Relaxed structures: P63/mmc VP(10-10) on Pmn21 TaIrTe4(001)

7 cells of VP(10-10) on 3 of TaIrTe4(001), with [1-211] along [100]; the film is strained by +4.9% and +0.6% in the plane and −1.9% along its normal. The learned potential PET-MAD placed the film on the substrate, for up to three pairs of terminations. DFT then relaxed up to 6 Å on each side of the interface, with the rest of the substrate held and the rest of the film rigid, and the same atoms of each slab alone.

The interface (12 Ir, 70 P, 12 Ta, 48 Te and 70 V atoms), relaxed in r2SCAN+rVV10:
212
Lattice="-11.4514 0 0 -3.8171 -12.5387 0 0 0 38.4" pbc="T T F"
Te -13.358 -10.31 6.855
Te -9.541 -10.31 6.855
Te -5.724 -10.31 6.855
Te -9.545 -3.87 6.871
Te -5.728 -3.87 6.871
Te -1.911 -3.87 6.871
Te -11.449 -7.126 7.313
Te -7.632 -7.126 7.313
Te -3.815 -7.126 7.313
Te -11.451 -0.829 7.435
Te -7.634 -0.829 7.435
Te -3.817 -0.829 7.435
Ta -11.449 -9.689 8.74
Ta -7.631 -9.689 8.74
Ta -3.814 -9.689 8.74
Ir -11.454 -3.202 8.692
Ir -7.636 -3.202 8.692
Ir -3.819 -3.202 8.692
Ir -13.358 -12.13 8.84
Ir -9.541 -12.13 8.84
Ir -5.724 -12.13 8.84
Ta -9.537 -5.644 8.841
Ta -5.72 -5.644 8.841
Ta -1.903 -5.644 8.841
Te -9.546 -1.971 10.061
Te -5.728 -1.971 10.061
Te -1.911 -1.971 10.061
Te -13.358 -8.204 10.244
Te -9.541 -8.204 10.244
Te -5.724 -8.204 10.244
Te -11.449 -11.502 10.668
Te -7.632 -11.502 10.668
Te -3.815 -11.502 10.668
Te -11.447 -5.001 10.718
Te -7.63 -5.001 10.718
Te -3.812 -5.001 10.718
Te -11.526 -2.283 13.514
Te -3.84 -2.338 13.499
Te -7.627 -2.248 13.484
Te -7.621 -8.852 13.637
Te -3.814 -8.824 13.627
Te -11.405 -8.81 13.652
Te -9.517 -5.444 13.979
Te -1.916 -5.614 14.107
Te -5.805 -5.537 14.054
Te -5.713 -11.869 14.158
Te -13.313 -11.78 14.187
Te -9.561 -11.822 14.197
Ta -9.56 -2.89 15.327
Ir -5.694 -9.523 15.435
Ta -5.715 -2.986 15.376
Ta -1.956 -3.048 15.393
Ir -9.507 -9.462 15.492
Ir -13.338 -9.428 15.479
Ta -11.203 -6.952 15.525
Ir -3.83 -0.574 15.523
Ir -11.402 -0.504 15.535
Ta -7.759 -7.03 15.553
Ta -3.998 -7.01 15.56
Ir -7.623 -0.557 15.56
Te -11.432 -10.703 16.82
Te -7.6 -10.748 16.848
Te -7.735 -4.408 16.822
Te -3.757 -10.648 16.889
Te -11.457 -4.41 16.941
Te -3.928 -4.478 17.052
Te -13.278 -7.376 17.244
Te -1.857 -1.176 17.27
Te -5.883 -7.755 17.403
Te -5.733 -1.295 17.385
Te -9.521 -1.203 17.391
Te -9.565 -7.677 17.596
P -9.808 -11.148 19.298
P -12.464 -9.495 19.356
P -6.504 -5.776 19.417
P -9.161 -4.07 19.376
P -11.97 -2.198 19.416
P -3.215 -0.496 19.526
P -3.771 -7.629 19.677
V -11.359 -4.407 20.037
V -7.632 -10.802 20.124
V -13.041 -7.289 20.103
V -9.759 -1.838 20.116
V -5.42 -0.835 20.085
V -3.175 -9.883 20.197
V -10.313 -8.983 20.185
V -5.946 -7.982 20.188
V -4.343 -5.359 20.188
V -11.907 -11.597 20.309
V -8.644 -6.252 20.267
V -7.044 -3.645 20.269
V -2.631 -2.676 20.336
V -1.051 -0.036 20.362
P -14.101 -12.115 20.929
P -5.429 -10.284 20.895
P -8.114 -8.536 20.92
P -10.883 -6.696 20.886
P -2.081 -4.965 20.879
P -4.862 -3.11 20.926
P -7.577 -1.351 20.919
P -8.401 -12.082 21.907
P -13.835 -8.536 21.934
P -10.571 -3.16 21.887
P -11.109 -10.29 21.978
P -5.122 -6.701 21.959
P -7.849 -4.929 21.984
P -1.851 -1.362 22.035
V -6.215 -11.629 22.761
V -13.304 -10.768 22.775
V -8.921 -9.852 22.765
V -4.58 -8.973 22.769
V -11.659 -8.046 22.756
V -7.304 -7.191 22.773
V -2.923 -6.269 22.757
V -10.044 -5.391 22.76
V -5.655 -4.466 22.773
V -1.298 -3.621 22.755
V -8.395 -2.676 22.759
V -4.05 -1.807 22.79
V -11.101 -0.9 22.775
V -6.763 -0.019 22.758
P -4.027 -11.193 23.634
P -6.754 -9.409 23.628
P -9.486 -7.622 23.628
P -12.206 -5.83 23.623
P -3.48 -4.046 23.632
P -6.215 -2.235 23.634
P -8.938 -0.464 23.633
P -9.753 -11.203 24.557
P -12.48 -9.412 24.557
P -3.755 -7.621 24.557
P -6.481 -5.83 24.557
P -9.208 -4.038 24.557
P -11.934 -2.247 24.557
P -3.21 -0.456 24.557
V -11.935 -11.65 25.422
V -7.573 -10.755 25.422
V -3.21 -9.859 25.422
V -10.3 -8.963 25.422
V -5.936 -8.068 25.422
V -13.026 -7.172 25.422
V -8.663 -6.277 25.422
V -4.301 -5.381 25.422
V -11.389 -4.485 25.422
V -7.028 -3.59 25.422
V -2.664 -2.694 25.422
V -9.754 -1.798 25.422
V -5.391 -0.903 25.422
V -1.029 -0.007 25.422
P -14.116 -12.099 26.286
P -5.391 -10.308 26.286
P -8.118 -8.517 26.286
P -10.845 -6.725 26.286
P -2.12 -4.934 26.286
P -4.846 -3.143 26.286
P -7.573 -1.352 26.286
P -8.389 -12.099 27.212
P -11.116 -10.308 27.212
P -13.842 -8.517 27.212
P -5.117 -6.725 27.212
P -7.844 -4.934 27.212
P -10.57 -3.143 27.212
P -1.846 -1.352 27.212
V -10.557 -12.521 28.067
V -6.223 -11.676 28.065
V -13.284 -10.73 28.067
V -8.95 -9.885 28.065
V -4.559 -8.939 28.067
V -11.676 -8.094 28.065
V -7.285 -7.148 28.067
V -2.951 -6.303 28.065
V -10.012 -5.356 28.067
V -5.678 -4.511 28.065
V -1.287 -3.565 28.067
V -8.404 -2.72 28.065
V -4.014 -1.774 28.067
V -11.131 -0.929 28.065
P -4.026 -11.206 28.85
P -6.752 -9.414 28.85
P -9.479 -7.623 28.85
P -12.205 -5.832 28.85
P -3.481 -4.04 28.85
P -6.207 -2.249 28.85
P -8.934 -0.458 28.85
P -9.751 -11.203 29.996
P -12.477 -9.412 29.996
P -3.753 -7.621 29.996
P -6.479 -5.83 29.996
P -9.206 -4.038 29.996
P -11.932 -2.247 29.996
P -3.207 -0.456 29.996
V -4.78 -12.444 30.604
V -11.996 -11.755 30.603
V -7.507 -10.653 30.604
V -3.271 -9.964 30.603
V -10.233 -8.862 30.604
V -5.998 -8.173 30.603
V -12.96 -7.071 30.604
V -8.724 -6.382 30.603
V -4.235 -5.279 30.604
V -11.451 -4.59 30.603
V -6.962 -3.488 30.604
V -2.726 -2.799 30.603
V -9.688 -1.697 30.604
V -5.452 -1.008 30.603
P -14.115 -12.098 31.618
P -5.39 -10.306 31.618
P -8.117 -8.515 31.618
P -10.843 -6.724 31.618
P -2.118 -4.933 31.618
P -4.845 -3.142 31.618
P -7.571 -1.35 31.618

The strained slab of P63/mmc VP(10-10) alone (70 P and 70 V atoms), relaxed in r2SCAN+rVV10:
140
Lattice="-11.4514 0 0 -3.8171 -12.5387 0 0 0 25.6" pbc="T T F"
P -9.759 -11.202 6.653
P -12.486 -9.411 6.653
P -3.761 -7.62 6.653
P -6.487 -5.829 6.653
P -9.214 -4.038 6.653
P -11.941 -2.246 6.653
P -3.216 -0.455 6.653
V -11.898 -11.574 7.604
V -7.62 -10.832 7.604
V -3.173 -9.782 7.605
V -10.347 -9.04 7.604
V -5.9 -7.991 7.604
V -13.073 -7.25 7.604
V -8.626 -6.2 7.605
V -4.348 -5.458 7.604
V -11.353 -4.408 7.604
V -7.075 -3.667 7.604
V -2.627 -2.618 7.605
V -9.801 -1.876 7.604
V -5.354 -0.826 7.604
V -1.077 -0.084 7.604
P -14.122 -12.098 8.27
P -5.397 -10.307 8.27
P -8.123 -8.516 8.27
P -10.85 -6.724 8.27
P -2.125 -4.933 8.27
P -4.852 -3.142 8.27
P -7.578 -1.351 8.27
P -8.396 -12.098 9.336
P -11.123 -10.307 9.336
P -13.849 -8.515 9.336
P -5.125 -6.724 9.336
P -7.851 -4.933 9.336
P -10.578 -3.142 9.336
P -1.853 -1.35 9.336
V -6.203 -11.629 10.154
V -13.317 -10.776 10.153
V -8.929 -9.838 10.154
V -4.592 -8.984 10.153
V -11.656 -8.047 10.154
V -7.318 -7.193 10.153
V -2.931 -6.255 10.154
V -10.045 -5.402 10.154
V -5.657 -4.464 10.154
V -1.32 -3.611 10.153
V -8.384 -2.673 10.154
V -4.046 -1.819 10.154
V -11.11 -0.881 10.154
V -6.773 -0.028 10.153
P -4.034 -11.202 11.01
P -6.76 -9.411 11.01
P -9.487 -7.62 11.01
P -12.213 -5.829 11.01
P -3.489 -4.037 11.01
P -6.215 -2.246 11.01
P -8.942 -0.455 11.01
P -9.759 -11.203 11.937
P -12.486 -9.411 11.937
P -3.761 -7.62 11.937
P -6.488 -5.829 11.937
P -9.214 -4.038 11.937
P -11.941 -2.246 11.937
P -3.216 -0.455 11.937
V -11.941 -11.65 12.801
V -7.579 -10.754 12.801
V -3.216 -9.859 12.801
V -10.306 -8.963 12.801
V -5.942 -8.067 12.801
V -13.032 -7.171 12.801
V -8.669 -6.276 12.801
V -4.308 -5.38 12.801
V -11.396 -4.485 12.801
V -7.034 -3.589 12.801
V -2.671 -2.694 12.801
V -9.761 -1.798 12.801
V -5.397 -0.902 12.801
V -1.036 -0.006 12.801
P -14.123 -12.099 13.665
P -5.398 -10.307 13.665
P -8.124 -8.516 13.665
P -10.851 -6.725 13.665
P -2.126 -4.934 13.665
P -4.853 -3.142 13.665
P -7.579 -1.351 13.665
P -8.396 -12.098 14.591
P -11.122 -10.307 14.591
P -13.849 -8.516 14.591
P -5.124 -6.725 14.591
P -7.85 -4.933 14.591
P -10.577 -3.142 14.591
P -1.852 -1.351 14.591
V -10.564 -12.521 15.446
V -6.229 -11.676 15.444
V -13.29 -10.729 15.446
V -8.956 -9.884 15.444
V -4.565 -8.938 15.446
V -11.682 -8.093 15.444
V -7.292 -7.147 15.446
V -2.958 -6.302 15.444
V -10.018 -5.356 15.446
V -5.684 -4.511 15.444
V -1.293 -3.564 15.446
V -8.41 -2.719 15.444
V -4.02 -1.773 15.446
V -11.137 -0.928 15.444
P -4.032 -11.205 16.229
P -6.759 -9.414 16.229
P -9.485 -7.622 16.229
P -12.212 -5.831 16.229
P -3.487 -4.04 16.229
P -6.213 -2.248 16.229
P -8.94 -0.457 16.229
P -9.757 -11.203 17.376
P -12.484 -9.412 17.376
P -3.759 -7.62 17.376
P -6.485 -5.829 17.376
P -9.212 -4.038 17.376
P -11.938 -2.247 17.376
P -3.213 -0.455 17.376
V -4.787 -12.444 17.984
V -12.002 -11.755 17.982
V -7.513 -10.652 17.984
V -3.278 -9.963 17.982
V -10.24 -8.861 17.984
V -6.004 -8.172 17.982
V -12.966 -7.07 17.984
V -8.731 -6.381 17.982
V -4.241 -5.279 17.984
V -11.457 -4.59 17.982
V -6.968 -3.487 17.984
V -2.732 -2.799 17.982
V -9.694 -1.696 17.984
V -5.459 -1.007 17.982
P -14.121 -12.097 18.997
P -5.396 -10.306 18.997
P -8.123 -8.515 18.997
P -10.849 -6.723 18.997
P -2.124 -4.932 18.997
P -4.851 -3.141 18.997
P -7.578 -1.35 18.997
